Relaxed structures from a DFT study of the ligand transfer O* + Hacac → O-H* + acac*, which hands acac to a top Hf atom (originally bonded to 5 O) on bare amorphous HfO2

They can include metastable forms and reference structures, such as a clean host or a free molecule. Learned potentials proposed many of the starting structures, and made any amorphous part.

A slab (C5H14Hf28O61), relaxed in r2SCAN+rVV10 with the first 49 atoms held:
108
Lattice="11.0452 0 0 -0.3012 10.8186 0 0 0 30" pbc="T T F"
H 3.936 6.808 6
O 4.147 7.473 6.655
H 0.503 1.544 7.021
H 2.618 3.776 7.005
O 1.034 0.885 7.479
O 1.971 3.436 7.627
H 6.892 8.544 7.691
O 1.544 9.102 7.87
O 9.528 8.735 8.066
Hf 3.057 7.979 8.209
H 4.377 10.627 8.22
O 2.018 6.307 8.3
O 4.565 9.685 8.312
O 6.901 8.257 8.61
Hf -0.088 9.996 8.559
O 10.165 4.413 8.75
Hf 2.333 1.742 8.914
O 4.261 1.958 8.916
Hf 1.026 4.792 8.981
H 6.879 6.044 8.958
O 9.872 0.572 9.287
O 6.962 5.309 9.578
O 7.571 2.533 9.751
Hf 8.725 8.243 9.782
O 1.72 0.124 9.932
Hf 5.617 9.168 10.042
O 1.548 3.061 10.13
Hf 8.717 4.309 10.109
O 3.958 7.954 10.117
Hf 5.618 2.347 10.356
O 9.403 6.454 10.389
O 10.53 9.066 10.431
O 5.564 0.263 10.567
Hf 8.797 1.012 10.78
O 7.66 9.826 10.836
O 0.983 5.385 10.872
O 5.046 4.194 10.951
O 6.887 7.56 10.973
O 9.74 2.813 11.216
Hf 6.206 5.764 11.69
O 1.466 8.172 11.661
Hf 0.733 10.249 11.7
Hf -0.152 6.857 11.828
Hf 0.517 3.438 11.92
O 7.726 4.499 11.956
O 4.279 2.079 12.061
O 6.846 1.814 12.203
Hf 3.387 7.977 12.179
O 5.192 9.052 12.168
O 9.946 0.189 12.291
O 4.158 6.13 12.33
O 0.993 1.501 12.383
O 2.824 10.183 12.484
Hf 5.095 0.279 12.627
O 10.306 5.055 12.61
Hf 3.992 3.958 12.736
Hf 7.376 8.726 12.75
O 9.416 8.085 12.843
O 2.019 4.137 13.159
O 6.758 6.893 13.415
Hf 7.437 3.1 13.632
O 5.746 4.423 13.63
O 6.663 10.449 13.574
O 0.473 9.937 13.761
O 0.486 6.83 13.94
Hf 10.751 1.044 14.032
O -0.067 3.139 14.195
O 3.064 8.129 14.272
O 8.754 1.664 14.408
O 4.443 0.24 14.509
O 3.789 2.875 14.548
Hf 10.354 5.145 14.599
O 8.368 4.713 14.701
Hf 10.243 8.571 14.789
O 7.906 8.67 14.941
Hf 2.303 10.155 14.918
Hf 1.919 3.32 15.03
O 1.536 1.274 15.134
O 6.297 2.476 15.19
Hf 7.542 6.53 15.204
O 3.376 5.228 15.344
Hf 7.629 10.788 15.265
Hf 2.044 6.806 15.39
O 9.659 10.449 15.447
Hf 5.069 4.153 15.748
O 9.548 6.787 15.656
O 0.895 4.969 15.858
O 0.976 8.557 15.875
Hf 4.892 1.086 16.285
O 6.204 5.726 16.333
O 6.617 0.165 16.701
O 3.095 10.631 16.689
O 4.476 2.869 17.128
O 2.964 7.206 17.294
H 4.741 7.504 17.252
O 5.43 8.053 17.692
H 0.709 8.534 18.212
C 2.647 7.791 18.39
H 0.767 6.816 18.581
C 1.224 7.779 18.816
C 4.929 8.605 18.768
H 6.301 10.184 18.856
C 3.614 8.452 19.159
C 5.912 9.411 19.526
H 6.756 8.78 19.813
H 1.111 8.011 19.872
H 3.298 8.939 20.069
H 5.469 9.86 20.41

A slab (C5H14Hf28O61), relaxed in r2SCAN+rVV10 with the first 49 atoms held:
108
Lattice="11.0452 0 0 -0.3012 10.8186 0 0 0 30" pbc="T T F"
H 3.936 6.808 6
O 4.147 7.473 6.655
H 0.503 1.544 7.021
H 2.618 3.776 7.005
O 1.034 0.885 7.479
O 1.971 3.436 7.627
H 6.892 8.544 7.691
O 1.544 9.102 7.87
O 9.528 8.735 8.066
Hf 3.057 7.979 8.209
H 4.377 10.627 8.22
O 2.018 6.307 8.3
O 4.565 9.685 8.312
O 6.901 8.257 8.61
Hf -0.088 9.996 8.559
O 10.165 4.413 8.75
Hf 2.333 1.742 8.914
O 4.261 1.958 8.916
Hf 1.026 4.792 8.981
H 6.879 6.044 8.958
O 9.872 0.572 9.287
O 6.962 5.309 9.578
O 7.571 2.533 9.751
Hf 8.725 8.243 9.782
O 1.72 0.124 9.932
Hf 5.617 9.168 10.042
O 1.548 3.061 10.13
Hf 8.717 4.309 10.109
O 3.958 7.954 10.117
Hf 5.618 2.347 10.356
O 9.403 6.454 10.389
O 10.53 9.066 10.431
O 5.564 0.263 10.567
Hf 8.797 1.012 10.78
O 7.66 9.826 10.836
O 0.983 5.385 10.872
O 5.046 4.194 10.951
O 6.887 7.56 10.973
O 9.74 2.813 11.216
Hf 6.206 5.764 11.69
O 1.466 8.172 11.661
Hf 0.733 10.249 11.7
Hf -0.152 6.857 11.828
Hf 0.517 3.438 11.92
O 7.726 4.499 11.956
O 4.279 2.079 12.061
O 6.846 1.814 12.203
Hf 3.387 7.977 12.179
O 5.192 9.052 12.168
O 9.937 0.186 12.29
O 4.166 6.123 12.333
O 0.984 1.497 12.373
O 2.826 10.183 12.429
Hf 5.066 0.267 12.62
O 10.313 5.056 12.613
Hf 7.377 8.726 12.746
Hf 4.012 3.951 12.752
O 9.414 8.084 12.857
O 2.043 4.094 13.151
O 6.758 6.892 13.41
Hf 7.455 3.102 13.622
O 5.763 4.413 13.645
O 6.669 10.456 13.559
O 0.474 9.943 13.764
O 0.49 6.83 13.947
Hf 10.745 1.045 14.022
O -0.066 3.141 14.182
O 3.056 8.142 14.264
O 8.755 1.668 14.404
O 4.438 0.172 14.507
O 3.821 2.811 14.604
Hf 10.371 5.15 14.603
O 8.383 4.718 14.691
Hf 10.258 8.576 14.801
Hf 1.926 3.306 15.02
O 7.881 8.68 14.957
Hf 2.277 10.149 14.968
O 1.512 1.276 15.119
O 6.34 2.483 15.22
Hf 7.559 6.539 15.192
Hf 7.607 10.803 15.245
O 3.406 5.215 15.254
Hf 2.069 6.812 15.404
O 9.636 10.451 15.434
Hf 5.103 4.204 15.746
O 9.555 6.794 15.659
O 0.923 4.948 15.848
O 0.993 8.573 15.876
Hf 4.824 1.183 16.222
O 6.256 5.741 16.362
O 6.493 0.058 16.648
O 3.022 10.801 16.697
H 5.598 9.471 16.979
O 4.493 2.959 17.149
O 5.073 8.611 17.165
O 2.845 7.04 17.303
C 3.389 6.577 18.349
C 5.354 8.097 18.324
H 7.462 8.308 18.428
H 3.164 4.492 18.549
H 1.671 5.406 18.82
C 4.575 7.104 18.888
C 2.744 5.4 19.005
C 6.581 8.596 19.011
H 6.571 9.688 19.045
H 4.924 6.677 19.816
H 6.678 8.193 20.016
H 2.954 5.358 20.072

A slab (C5H14Hf28O61), relaxed in r2SCAN+rVV10 with the first 49 atoms held:
108
Lattice="11.0452 0 0 -0.3012 10.8186 0 0 0 30" pbc="T T F"
H 3.936 6.808 6
O 4.147 7.473 6.655
H 0.503 1.544 7.021
H 2.618 3.776 7.005
O 1.034 0.885 7.479
O 1.971 3.436 7.627
H 6.892 8.544 7.691
O 1.544 9.102 7.87
O 9.528 8.735 8.066
Hf 3.057 7.979 8.209
H 4.377 10.627 8.22
O 2.018 6.307 8.3
O 4.565 9.685 8.312
O 6.901 8.257 8.61
Hf -0.088 9.996 8.559
O 10.165 4.413 8.75
Hf 2.333 1.742 8.914
O 4.261 1.958 8.916
Hf 1.026 4.792 8.981
H 6.879 6.044 8.958
O 9.872 0.572 9.287
O 6.962 5.309 9.578
O 7.571 2.533 9.751
Hf 8.725 8.243 9.782
O 1.72 0.124 9.932
Hf 5.617 9.168 10.042
O 1.548 3.061 10.13
Hf 8.717 4.309 10.109
O 3.958 7.954 10.117
Hf 5.618 2.347 10.356
O 9.403 6.454 10.389
O 10.53 9.066 10.431
O 5.564 0.263 10.567
Hf 8.797 1.012 10.78
O 7.66 9.826 10.836
O 0.983 5.385 10.872
O 5.046 4.194 10.951
O 6.887 7.56 10.973
O 9.74 2.813 11.216
Hf 6.206 5.764 11.69
O 1.466 8.172 11.661
Hf 0.733 10.249 11.7
Hf -0.152 6.857 11.828
Hf 0.517 3.438 11.92
O 7.726 4.499 11.956
O 4.279 2.079 12.061
O 6.846 1.814 12.203
Hf 3.387 7.977 12.179
O 5.192 9.052 12.168
O 9.942 0.187 12.289
O 4.157 6.128 12.331
O 0.99 1.499 12.377
O 2.825 10.18 12.479
Hf 5.094 0.276 12.627
O 10.305 5.055 12.607
Hf 3.999 3.955 12.742
Hf 7.38 8.727 12.747
O 9.419 8.086 12.849
O 2.026 4.128 13.161
O 6.759 6.894 13.41
Hf 7.44 3.096 13.632
O 5.749 4.429 13.637
O 6.666 10.447 13.572
O 0.472 9.939 13.758
O 0.491 6.825 13.937
Hf 10.744 1.042 14.025
O -0.07 3.135 14.18
O 3.076 8.132 14.287
O 8.751 1.662 14.407
O 4.444 0.241 14.507
O 3.797 2.879 14.575
Hf 10.351 5.137 14.593
O 8.369 4.706 14.701
Hf 10.251 8.578 14.798
O 7.902 8.666 14.948
Hf 2.297 10.167 14.928
Hf 1.915 3.311 15.028
O 1.529 1.275 15.126
O 6.304 2.487 15.194
Hf 7.554 6.532 15.193
Hf 7.626 10.781 15.267
O 3.388 5.246 15.355
Hf 2.022 6.821 15.382
O 9.659 10.449 15.442
O 9.556 6.784 15.643
Hf 5.081 4.181 15.755
O 0.889 4.951 15.846
O 0.992 8.574 15.866
Hf 4.905 1.107 16.274
O 6.222 5.758 16.349
O 6.596 0.136 16.681
O 3.084 10.685 16.691
O 4.526 2.894 17.153
H 5.023 7.857 17.228
O 2.481 6.778 17.466
H 1.814 5.191 17.878
H 3.812 8.926 17.926
C 4.394 8.02 18.111
C 3.502 6.843 18.236
O 1.97 4.414 18.468
H 5.052 8.133 18.971
C 3.775 5.801 19.138
C 3.04 4.631 19.198
H 3.728 2.684 19.419
H 4.643 5.886 19.775
C 3.396 3.495 20.073
H 2.515 3.151 20.618
H 4.194 3.753 20.764
